Relaxed surfaces of GeGa3As2Sb (Imm2)

Miller indices refer to the conventional cell with roughly a = 4.1 Å, b = 28.7 Å, c = 5.8 Å. A slab's termination, or an adsorbate's site, needn't be the most stable one. Unless it was free, the lattice is the bulk crystal's, which may come from another functional.

A (010) slab (4 As, 6 Ga, 2 Ge and 2 Sb atoms), relaxed in r2SCAN with the first 6 atoms held:
14
Lattice="4.1052 0 0 0 5.7956 0 0 0 26.6579" pbc="T T F"
Sb 0 4.348 11.236
Ga 2.053 2.755 11.322
As 2.053 1.393 13.4
Ga 0 5.771 13.446
Ge 2.053 2.899 15.377
Ge 0 4.285 15.377
As 0 4.458 6.951
Ga 2.053 3.33 7.693
Ga 0 0.018 9.017
As 2.053 1.416 9.217
As 2.053 1.363 17.33
Ga 0 5.695 17.404
Ga 2.053 3.192 18.956
Sb 0 4.505 19.828

A (010) slab (4 As, 6 Ga, 2 Ge and 2 Sb atoms), relaxed in r2SCAN:
14
Lattice="4.1052 0 0 0 5.7956 0 0 0 26.8873" pbc="T T F"
As 2.053 1.582 7.079
Ga 0 0.379 7.614
Ga 2.053 2.642 9.318
Sb 0 4.234 9.331
As 2.053 1.316 11.448
Ga 0 5.695 11.529
Ge 2.053 2.81 13.444
Ge 0 4.194 13.444
As 2.053 1.316 15.44
Ga 0 5.695 15.359
Ga 2.053 2.642 17.569
Sb 0 4.234 17.556
Ga 0 0.379 19.274
As 2.053 1.582 19.808

A (172) slab (20 As, 30 Ga, 10 Ge and 10 Sb atoms), relaxed in r2SCAN with the first 14 atoms held:
70
Lattice="10.0498 0 0 -3.3365 16.5998 0 0 0 22.7243" pbc="T T F"
Ga -0.071 7.117 11.243
Ge 9.184 2.389 11.327
Ga 3.345 4.638 11.291
As 5.84 4.69 11.293
Ga 3.399 11.705 11.343
Ga -0.065 14.326 11.298
Ga -0.009 0.11 11.415
As 2.486 0.082 11.371
Ge 6.708 2.363 11.372
Sb 2.525 7.133 11.388
As -0.829 9.466 11.357
As 5.873 11.867 11.374
Sb 2.531 14.192 11.356
Ga 6.747 9.575 11.482
Sb 2.756 0.171 6.865
Ge 5.869 4.927 6.866
Sb -0.589 9.678 6.911
As 2.588 7.082 7.065
As 5.905 12.025 7.078
As 2.574 14.292 7.082
As 9.234 2.643 7.151
Ga 0.276 0.504 7.613
Ga 6.947 9.912 7.595
Ga 6.81 2.808 7.714
Ge 3.581 4.97 7.75
Ga 0.261 7.314 7.714
Ga 0.241 14.436 7.719
Ga 3.581 12.199 7.808
Ga 6.618 5.741 9.134
Ga 3.288 8.283 9.146
Ga 6.711 12.908 9.243
Ga 3.27 15.451 9.167
Ga 3.322 1.23 9.278
As 5.817 1.216 9.324
Ge -0.03 3.548 9.303
Ge 2.438 3.515 9.294
As -0.922 5.858 9.271
Sb 5.9 8.288 9.315
As 2.496 10.617 9.312
Ga 0.012 10.681 9.331
As -0.863 13.006 9.345
Sb 5.895 15.41 9.26
As 2.475 3.506 13.325
Ge 3.351 1.19 13.445
Ge 5.832 1.173 13.367
Ga -0.013 3.428 13.366
Sb -0.882 5.908 13.441
Ga 6.543 5.864 13.424
As 5.865 8.261 13.417
Ga 0.038 10.538 13.428
As 2.515 10.643 13.405
Sb -0.852 13.027 13.445
As 5.812 15.424 13.396
Ga 6.576 13.041 13.477
Ga 3.311 15.47 13.546
Ga 3.392 8.35 13.603
Ge 0.285 0.306 14.903
Ga 6.926 2.627 14.957
Ga 3.472 5.02 14.981
Ga 7.014 9.703 15.004
Ga 3.448 12.224 15.003
Ga 0.317 7.548 15.052
Ga 0.301 14.741 15.062
As 9.318 2.388 15.538
As -0.682 9.651 15.635
Ge 2.629 0.331 15.706
As 2.632 7.207 15.666
As 2.633 14.4 15.676
Sb 5.928 4.889 15.85
Sb 5.911 11.957 15.832

A (100) slab (20 As, 30 Ga, 10 Ge and 10 Sb atoms), relaxed in r2SCAN:
70
Lattice="5.7956 0 0 0 28.7678 0 0 0 22.4903" pbc="T T F"
Sb 4.296 10.225 6.738
Sb 4.296 18.542 6.738
Ge 4.067 14.384 6.875
As 4.24 1.924 7.003
As 4.259 6.122 6.965
As 4.259 22.646 6.965
As 4.24 26.844 7.003
Ga 5.352 4.047 7.565
Ga 5.542 8.093 7.603
Ga 5.439 12.468 7.597
Ga 5.439 16.3 7.597
Ga 5.542 20.675 7.603
Ga 5.352 24.721 7.565
Ge 5.528 0 7.668
Ga 2.932 10.339 9.033
Ga 2.932 18.429 9.033
Ga 3.103 6.322 9.148
Ge 3.023 14.384 9.141
Ga 3.103 22.446 9.148
Ga 3.002 1.952 9.185
Sb 1.59 4.157 9.155
As 1.576 8.247 9.202
As 1.511 12.383 9.205
As 1.511 16.385 9.205
As 1.576 20.52 9.202
Sb 1.59 24.611 9.155
Ga 3.002 26.816 9.185
Ge 1.554 0 9.253
Ge 0.059 0 11.245
As 4.401 2.004 11.245
Ga 5.773 4.089 11.245
As 4.448 6.173 11.245
Ga 0.184 8.135 11.245
Sb 4.402 10.25 11.245
Ga 0.09 12.443 11.245
Ge 4.362 14.384 11.245
Ga 0.09 16.325 11.245
Sb 4.402 18.518 11.245
Ga 0.184 20.632 11.245
As 4.448 22.595 11.245
Ga 5.773 24.678 11.245
As 4.401 26.764 11.245
Ge 1.554 0 13.238
Ga 3.002 1.952 13.305
Sb 1.59 4.157 13.335
Ga 3.103 6.322 13.342
As 1.576 8.247 13.288
As 1.511 12.383 13.285
Ge 3.023 14.384 13.35
As 1.511 16.385 13.285
As 1.576 20.52 13.288
Ga 3.103 22.446 13.342
Sb 1.59 24.611 13.335
Ga 3.002 26.816 13.305
Ga 2.932 10.339 13.457
Ga 2.932 18.429 13.457
Ge 5.528 0 14.822
Ga 5.352 4.047 14.925
Ga 5.542 8.093 14.887
Ga 5.439 12.468 14.893
Ga 5.439 16.3 14.893
Ga 5.542 20.675 14.887
Ga 5.352 24.721 14.925
As 4.24 1.924 15.488
As 4.259 6.122 15.525
As 4.259 22.646 15.525
As 4.24 26.844 15.488
Ge 4.067 14.384 15.616
Sb 4.296 10.225 15.752
Sb 4.296 18.542 15.752

A (110) slab (24 As, 36 Ga, 12 Ge and 12 Sb atoms), relaxed in r2SCAN:
84
Lattice="5.7956 0 0 0 29.0593 0 0 0 26.472" pbc="T T F"
Sb 1.119 4.278 7.372
Ge 4.951 14.09 7.397
Sb 4.435 18.782 7.361
Ga 5.596 16.443 8.001
As 1.117 8.41 8.063
As 4.361 22.942 8.089
Ga 1.948 1.891 8.32
Ga 2.389 6.358 8.489
Ga 5.635 20.888 8.484
As 4.437 27.228 8.59
As 1.224 12.799 8.824
Ga 2.19 10.48 8.858
Ga 5.459 24.991 8.909
Ge 0.161 0.117 9.219
Ge 3.135 14.436 9.227
As 4.186 1.882 9.514
Ga 5.474 4.026 9.598
As 1.693 16.457 9.575
Ga 3.035 18.553 9.615
As 4.207 6.091 10.096
As 1.668 20.581 10.079
Ga 5.719 8.047 10.207
Ga 3.177 22.535 10.225
Sb 4.264 10.244 10.492
Sb 1.704 24.723 10.496
Ga 3.125 26.957 10.736
Ga 0.026 12.379 10.961
Ge 1.491 28.758 11.233
Ge 4.372 14.267 11.325
Ga 2.886 1.635 11.614
Ga 0.166 16.143 11.564
Sb 1.318 3.791 11.729
Sb 4.537 18.346 11.782
Ga 2.801 5.928 12.143
Ga 0.297 20.446 12.156
As 1.292 7.885 12.313
As 4.57 22.394 12.301
Ga 2.725 9.893 12.621
Ga 0.085 24.484 12.606
As 4.414 26.498 12.839
As 1.467 11.984 12.917
Ge 0.066 28.448 13.187
Ge 2.964 13.981 13.285
As 4.365 1.386 13.555
As 1.516 15.931 13.633
Ga 5.623 3.477 13.851
Ga 2.982 17.945 13.866
As 4.189 5.485 14.159
As 1.673 20.035 14.171
Ga 5.699 7.442 14.329
Ga 3.195 21.983 14.316
Sb 4.216 9.579 14.743
Sb 1.639 24.083 14.689
Ga 5.784 11.734 14.858
Ga 3.064 26.286 14.908
Ge 1.474 28.162 15.147
Ge 4.389 13.671 15.239
Ga 2.924 0.991 15.511
Ga 0.227 15.472 15.736
Sb 1.366 3.125 15.98
Sb 4.602 17.706 15.976
Ga 0.279 19.894 16.247
Ga 2.821 5.323 16.265
As 1.309 7.279 16.376
As 4.566 21.848 16.393
Ga 2.576 9.344 16.874
Ga 0.137 23.876 16.857
As 4.591 25.972 16.897
As 1.288 11.488 16.958
Ge 0.238 27.993 17.245
Ge 3.059 13.253 17.253
As 4.121 0.571 17.648
Ga 5.088 2.89 17.614
Ga 2.561 17.438 17.563
As 1.539 15.201 17.882
Ga 5.287 7.012 17.983
Ga 2.737 21.541 17.987
Ga 4.845 11.479 18.152
As 4.015 4.96 18.409
As 1.463 19.487 18.383
Ga 2.698 25.986 18.471
Sb 4.017 9.092 19.1
Sb 1.537 23.647 19.111
Ge 2.053 28.339 19.075
